Relaxed structures: I4/mmm Ba2PbO4(001) on Pm-3m BaZrO3(100)

1 cell of Ba2PbO4(001) on 1 of BaZrO3(100), with [100] along [010]; the film is strained by −2.7% and −2.7% in the plane and +2.2% along its normal. The learned potential PET-MAD placed the film on the substrate, for up to three pairs of terminations. DFT then relaxed up to 6 Å on each side of the interface, with the rest of the substrate held and the rest of the film rigid, and the same atoms of each slab alone.

The interface (11 Ba, 27 O, 3 Pb and 5 Zr atoms), relaxed in r2SCAN+rVV10:
46
Lattice="4.1947 0 0 0 4.1947 0 0 0 51.84" pbc="T T F"
O 2.089 2.092 6.527
Ba 0.007 0.002 6.677
Zr 2.098 2.097 8.569
O 4.193 2.091 8.594
O 2.095 4.192 8.594
O 2.097 2.096 10.719
Ba 0 4.194 10.742
O 2.097 0 12.809
O 0 2.097 12.809
Zr 2.097 2.097 12.809
Ba 0 0 14.906
O 2.097 2.097 14.906
O 2.097 0 17.003
O 0 2.097 17.003
Zr 2.097 2.097 17.003
Ba 0 0 19.101
O 2.097 2.097 19.101
O 2.098 0 21.196
O 0 2.097 21.195
Zr 2.097 2.099 21.196
Ba 4.193 0.004 23.295
O 2.098 2.097 23.295
O 2.099 0.001 25.383
O 0.001 2.096 25.383
Zr 2.097 2.099 25.39
Ba 0 0.003 27.482
O 2.098 2.099 27.473
O 2.099 0.002 29.602
O 0.001 2.098 29.601
Pb 2.098 2.099 29.649
Ba 0 0.002 31.589
O 2.098 2.1 31.824
O 0.001 0.003 34.181
Ba 2.1 2.1 34.393
Pb 0.001 0.002 36.379
O 2.099 0.001 36.38
O 0.006 2.1 36.378
Ba 2.099 2.1 38.365
O 0.001 0.003 38.576
O 2.098 2.107 40.942
Ba 4.19 4.194 41.147
O 2.09 0.004 43.143
O 0 2.095 43.148
Pb 2.098 2.102 43.133
Ba 0.001 0.001 45.116
O 2.095 2.104 45.291

The strained slab of I4/mmm Ba2PbO4(001) alone (6 Ba, 12 O and 3 Pb atoms), relaxed in r2SCAN+rVV10:
21
Lattice="4.1947 0 0 0 4.1947 0 0 0 32" pbc="T T F"
O 2.097 2.103 7.082
Ba 0.002 0.006 7.281
O 2.099 0.005 9.233
O 0.001 2.102 9.233
Pb 2.098 2.103 9.237
Ba 0.001 0.005 11.228
O 2.098 2.104 11.434
O 0.002 0.005 13.801
Ba 2.101 2.103 14.012
Pb 0.003 0.005 15.998
O 2.1 0.004 15.999
O 0.007 2.103 15.998
Ba 2.101 2.103 17.984
O 0.002 0.005 18.195
O 2.099 2.11 20.561
Ba 4.191 0.002 20.767
O 2.092 0.007 22.763
O 0.001 2.098 22.768
Pb 2.099 2.105 22.753
Ba 0.002 0.004 24.736
O 2.096 2.107 24.911

The interface (11 Ba, 27 O, 3 Pb and 5 Zr atoms), relaxed in r2SCAN+rVV10:
46
Lattice="4.1947 0 0 0 4.1947 0 0 0 53.76" pbc="T T F"
O 0.002 2.095 7.341
O 2.101 4.192 7.342
Zr 2.095 2.093 7.369
Ba 4.193 4.192 9.276
O 2.1 2.096 9.351
O 0.001 2.095 11.462
Zr 2.095 2.096 11.471
O 2.1 4.194 11.463
Ba 0 0 13.546
O 2.097 2.097 13.546
O 2.097 0 15.644
O 0 2.097 15.644
Zr 2.097 2.097 15.644
Ba 0 0 17.741
O 2.097 2.097 17.741
O 2.097 0 19.839
O 0 2.097 19.839
Zr 2.097 2.097 19.839
Ba 0.001 0.001 21.912
O 2.097 2.098 21.932
O 2.098 0.001 24.025
O 0 2.098 24.024
Zr 2.098 2.098 24.054
Ba 0.001 0.001 25.98
O 2.098 2.099 26.143
O 0.002 0.002 28.56
Ba 2.098 2.099 28.767
Pb 0.002 0.002 30.749
O 2.099 0.001 30.746
O 0.002 2.099 30.748
Ba 2.099 2.099 32.728
O 0.002 0.003 32.938
O 2.1 2.099 35.305
Ba 0.004 0.002 35.516
O 2.104 0.002 37.502
O 0.003 2.098 37.503
Pb 2.1 2.099 37.502
Ba 0.003 0.002 39.489
O 2.1 2.1 39.7
O 0.002 0.009 42.066
Ba 2.094 2.096 42.271
Pb 0.002 0.004 44.257
O 4.189 2.101 44.267
O 2.098 4.192 44.272
Ba 2.099 2.098 46.24
O 4.193 0.006 46.415
